Relaxed structures: P63/mcm Zr5Ge3(10-10) on Im-3m W(110)

1 cell of Zr5Ge3(10-10) on 6 of W(110), with [0001] along [1-1-1]; the film is strained by −2.2% and −4.0% in the plane and +2.4% along its normal. The learned potential PET-MAD placed the film on the substrate, for up to three pairs of terminations. DFT then relaxed up to 6 Å on each side of the interface, with the rest of the substrate held and the rest of the film rigid, and the same atoms of each slab alone.

The interface (12 Ge, 36 W and 20 Zr atoms), relaxed in r2SCAN+rVV10:
68
Lattice="-5.4713 0 0 0 -7.7376 0 0 0 40.32" pbc="T T F"
W -4.559 -6.445 7.317
W -1.823 -6.445 7.317
W -5.47 -3.866 7.317
W -2.735 -3.866 7.317
W -3.647 -1.287 7.317
W -0.911 -1.287 7.317
W -5.47 -7.736 9.468
W -2.734 -7.736 9.468
W -3.646 -5.157 9.468
W -0.911 -5.157 9.468
W -4.558 -2.578 9.468
W -1.823 -2.578 9.468
W -4.559 -6.448 11.696
W -1.824 -6.448 11.696
W -2.736 -3.869 11.696
W 0 -3.869 11.696
W -3.647 -1.29 11.696
W -0.912 -1.29 11.696
W -3.649 -5.155 13.925
W -0.912 -5.156 13.932
W -4.559 -2.579 13.931
W -1.824 -2.579 13.934
W -5.47 -0.004 13.925
W -2.736 -0.003 13.932
W -4.559 -6.448 16.137
W -1.824 -6.448 16.155
W -2.747 -3.861 16.168
W -0.008 -3.86 16.184
W -3.639 -1.299 16.184
W -0.901 -1.298 16.168
W -5.441 -7.706 18.31
W -3.679 -5.191 18.31
W -0.933 -5.132 18.405
W -1.824 -2.58 18.428
W -2.714 -0.028 18.405
W -4.559 -2.58 18.482
Ge -3.003 -4.006 20.432
Ge -0.644 -1.153 20.432
Zr -4.56 -6.449 20.787
Zr -1.824 -6.449 20.836
Zr -0.314 -3.677 21.122
Zr -3.334 -1.482 21.122
Ge -3.207 -7.308 23.144
Ge -0.441 -5.59 23.144
Zr -3.171 -4.377 23.14
Zr -0.476 -0.784 23.14
Zr -0.458 -3.583 24.979
Zr -3.189 -1.577 24.979
Zr -4.559 -6.449 25.477
Zr -1.823 -6.448 25.479
Ge -3.192 -4.069 25.903
Ge -0.456 -1.091 25.903
Ge -0.457 -4.96 27.494
Ge -3.192 -0.2 27.495
Zr -4.559 -2.58 27.919
Zr -1.823 -2.579 27.919
Zr -0.459 -7.454 28.441
Zr -3.193 -5.441 28.441
Zr -0.457 -4.654 30.235
Zr -3.192 -0.509 30.233
Ge -3.192 -3.416 30.29
Ge -0.457 -1.746 30.288
Zr -0.456 -7.45 32.143
Zr -3.193 -5.445 32.148
Zr -4.563 -2.583 32.651
Zr -1.822 -2.575 32.651
Ge -0.462 -4.944 33.008
Ge -3.197 -0.214 33.008

The strained slab of P63/mcm Zr5Ge3(10-10) alone (12 Ge and 20 Zr atoms), relaxed in r2SCAN+rVV10:
32
Lattice="-5.4713 0 0 0 -7.7376 0 0 0 25.92" pbc="T T F"
Ge -3.188 -4.104 6.63
Ge -0.452 -1.063 6.628
Zr -4.556 -6.452 7.045
Zr -1.82 -6.451 7.044
Zr -0.452 -3.576 7.521
Zr -3.188 -1.59 7.521
Ge -3.187 -7.316 9.378
Ge -0.452 -5.588 9.378
Zr -3.188 -4.415 9.421
Zr -0.452 -0.751 9.42
Zr -0.452 -3.595 11.239
Zr -3.188 -1.571 11.239
Zr -4.555 -6.452 11.739
Zr -1.82 -6.451 11.74
Ge -3.188 -4.072 12.165
Ge -0.453 -1.094 12.165
Ge -0.453 -4.963 13.756
Ge -3.189 -0.203 13.757
Zr -4.555 -2.583 14.181
Zr -1.819 -2.583 14.181
Zr -0.455 -7.458 14.703
Zr -3.189 -5.444 14.703
Zr -0.453 -4.657 16.496
Ge -0.453 -1.749 16.55
Zr -3.189 -0.512 16.495
Ge -3.188 -3.419 16.552
Zr -0.453 -7.453 18.404
Zr -3.189 -5.448 18.409
Zr -4.559 -2.587 18.912
Zr -1.818 -2.578 18.913
Ge -0.458 -4.948 19.27
Ge -3.193 -0.218 19.27

The interface (12 Ge, 36 W and 20 Zr atoms), relaxed in r2SCAN+rVV10:
68
Lattice="-5.4713 0 0 0 -7.7376 0 0 0 40.32" pbc="T T F"
W -4.559 -6.445 7.315
W -1.823 -6.445 7.315
W -5.47 -3.866 7.315
W -2.735 -3.866 7.315
W -3.647 -1.287 7.315
W -0.911 -1.287 7.315
W -5.47 -7.736 9.466
W -2.734 -7.736 9.466
W -3.646 -5.157 9.466
W -0.911 -5.157 9.466
W -4.558 -2.578 9.466
W -1.823 -2.578 9.466
W -4.559 -6.448 11.694
W -1.824 -6.448 11.694
W -2.736 -3.869 11.694
W 0 -3.869 11.694
W -3.647 -1.29 11.694
W -0.912 -1.29 11.694
W -2.738 -7.735 13.94
W -0.002 -7.734 13.918
W -3.646 -5.163 13.918
W -0.91 -5.162 13.94
W -4.56 -2.58 13.931
W -1.824 -2.58 13.921
W 0 -3.889 16.145
W -3.649 -1.271 16.145
W -4.56 -6.449 16.193
W -1.824 -6.449 16.182
W -2.726 -3.883 16.155
W -0.923 -1.277 16.155
W -4.561 -2.58 18.259
W -1.825 -2.581 18.293
W -0.04 -7.703 18.36
W -3.611 -5.196 18.359
W -0.865 -5.094 18.52
W -2.785 -0.067 18.518
Zr -3.172 -3.617 20.625
Zr -0.482 -1.548 20.625
Zr -4.562 -6.451 20.918
Zr -1.827 -6.451 20.989
Ge -0.466 -4.105 21.49
Ge -3.188 -1.06 21.49
Ge -3.205 -4.983 23.093
Ge -0.449 -0.183 23.093
Zr -4.563 -2.583 23.48
Zr -1.827 -2.583 23.496
Zr -3.191 -7.446 24.056
Zr -0.462 -5.457 24.051
Zr -3.195 -4.597 25.847
Ge -0.461 -3.431 25.846
Ge -3.196 -1.739 25.846
Zr -0.458 -0.573 25.847
Zr -3.196 -7.455 27.681
Zr -0.459 -5.451 27.681
Zr -4.563 -2.583 28.199
Zr -1.827 -2.584 28.198
Ge -3.195 -4.961 28.618
Ge -0.459 -0.21 28.62
Ge -0.459 -4.073 30.206
Ge -3.196 -1.098 30.206
Zr -4.563 -6.454 30.612
Zr -1.827 -6.455 30.608
Zr -3.197 -3.576 31.195
Zr -0.46 -1.595 31.196
Zr -0.46 -4.547 32.889
Zr -3.2 -0.623 32.891
Ge -0.463 -7.326 32.968
Ge -3.19 -5.58 32.965

The strained slab of P63/mcm Zr5Ge3(10-10) alone (12 Ge and 20 Zr atoms), relaxed in r2SCAN+rVV10:
32
Lattice="-5.4713 0 0 0 -7.7376 0 0 0 25.6" pbc="T T F"
Zr -3.199 -3.7 6.639
Zr -0.464 -1.479 6.639
Zr -4.567 -6.458 7.047
Zr -1.831 -6.458 7.047
Ge -0.463 -4.054 7.411
Ge -3.199 -1.125 7.412
Ge -3.199 -4.982 9.095
Ge -0.463 -0.197 9.094
Zr -4.567 -2.59 9.476
Zr -1.831 -2.589 9.476
Zr -3.199 -7.477 10.013
Zr -0.463 -5.439 10.013
Zr -3.199 -4.601 11.833
Ge -0.465 -3.436 11.832
Ge -3.2 -1.744 11.832
Zr -0.462 -0.577 11.833
Zr -3.2 -7.46 13.667
Zr -0.463 -5.455 13.668
Zr -4.567 -2.588 14.185
Zr -1.831 -2.589 14.184
Ge -3.199 -4.965 14.605
Ge -0.463 -0.214 14.606
Ge -0.463 -4.078 16.192
Ge -3.2 -1.103 16.192
Zr -4.567 -6.458 16.598
Zr -1.831 -6.459 16.594
Zr -3.201 -3.58 17.181
Zr -0.464 -1.599 17.183
Zr -0.464 -4.551 18.875
Zr -3.204 -0.628 18.877
Ge -0.467 -7.331 18.954
Ge -3.194 -5.584 18.951

The interface (12 Ge, 36 W and 20 Zr atoms), relaxed in r2SCAN+rVV10:
68
Lattice="-5.4713 0 0 0 -7.7376 0 0 0 40.32" pbc="T T F"
W -4.559 -6.445 7.333
W -1.823 -6.445 7.333
W -5.47 -3.866 7.333
W -2.735 -3.866 7.333
W -3.647 -1.287 7.333
W -0.911 -1.287 7.333
W -5.47 -7.736 9.484
W -2.734 -7.736 9.484
W -3.646 -5.157 9.484
W -0.911 -5.157 9.484
W -4.558 -2.578 9.484
W -1.823 -2.578 9.484
W -4.559 -6.448 11.712
W -1.824 -6.448 11.712
W -2.736 -3.869 11.712
W 0 -3.869 11.712
W -3.647 -1.29 11.712
W -0.912 -1.29 11.712
W -3.646 -5.151 13.934
W -0.91 -5.159 13.95
W -1.824 -2.579 13.946
W -0.002 -0.008 13.934
W -4.56 -2.579 13.962
W -2.738 0 13.95
W -4.56 -6.448 16.152
W -1.824 -6.448 16.16
W -2.721 -3.86 16.196
W -0.016 -3.864 16.192
W -3.632 -1.294 16.192
W -0.928 -1.298 16.196
W -5.447 -7.673 18.235
W -3.672 -5.223 18.235
W -2.731 -7.733 18.502
W -0.917 -5.164 18.502
W -4.56 -2.58 18.463
W -1.825 -2.579 18.459
Ge -0.445 -3.518 20.619
Ge -3.206 -1.643 20.619
Zr -3.136 -4.57 20.755
Zr -0.516 -0.591 20.755
Zr -3.216 -7.458 22.548
Zr -0.437 -5.441 22.548
Zr -4.562 -2.58 22.979
Zr -1.826 -2.581 23.006
Ge -3.187 -4.964 23.5
Ge -0.466 -0.197 23.5
Ge -0.455 -4.067 25.046
Ge -3.198 -1.094 25.046
Zr -4.562 -6.449 25.493
Zr -1.826 -6.449 25.498
Zr -3.195 -3.583 25.995
Zr -0.458 -1.578 25.995
Ge -0.459 -7.297 27.83
Ge -3.195 -5.605 27.829
Zr -0.457 -4.438 27.83
Zr -3.193 -0.725 27.83
Zr -3.195 -3.581 29.618
Zr -0.459 -1.58 29.617
Zr -4.562 -6.447 30.198
Zr -1.826 -6.448 30.198
Ge -0.459 -4.051 30.566
Ge -3.194 -1.108 30.564
Ge -3.193 -4.946 32.249
Ge -0.456 -0.213 32.243
Zr -4.561 -2.579 32.6
Zr -1.826 -2.578 32.602
Zr -3.195 -7.5 33.015
Zr -0.459 -5.395 33.014

The strained slab of P63/mcm Zr5Ge3(10-10) alone (12 Ge and 20 Zr atoms), relaxed in r2SCAN+rVV10:
32
Lattice="-5.4713 0 0 0 -7.7376 0 0 0 25.6" pbc="T T F"
Ge -0.459 -3.417 6.622
Ge -3.195 -1.749 6.622
Zr -3.195 -4.537 6.733
Zr -0.459 -0.629 6.733
Zr -3.195 -7.447 8.42
Zr -0.459 -5.456 8.42
Zr -4.563 -2.583 8.991
Zr -1.827 -2.583 8.991
Ge -3.195 -4.965 9.414
Ge -0.459 -0.202 9.413
Ge -0.459 -4.079 10.989
Ge -3.195 -1.088 10.989
Zr -4.563 -6.452 11.418
Zr -1.827 -6.452 11.418
Zr -3.195 -3.586 11.933
Zr -0.459 -1.581 11.932
Ge -0.46 -7.299 13.767
Ge -3.195 -5.607 13.767
Zr -0.457 -4.441 13.768
Zr -3.194 -0.727 13.768
Zr -3.196 -3.583 15.555
Zr -0.459 -1.582 15.555
Zr -1.827 -6.451 16.136
Zr -4.563 -6.45 16.135
Ge -0.459 -4.054 16.503
Ge -3.195 -1.111 16.502
Ge -3.193 -4.949 18.187
Ge -0.457 -0.216 18.181
Zr -4.561 -2.582 18.538
Zr -1.826 -2.581 18.539
Zr -3.196 -7.503 18.953
Zr -0.46 -5.397 18.951
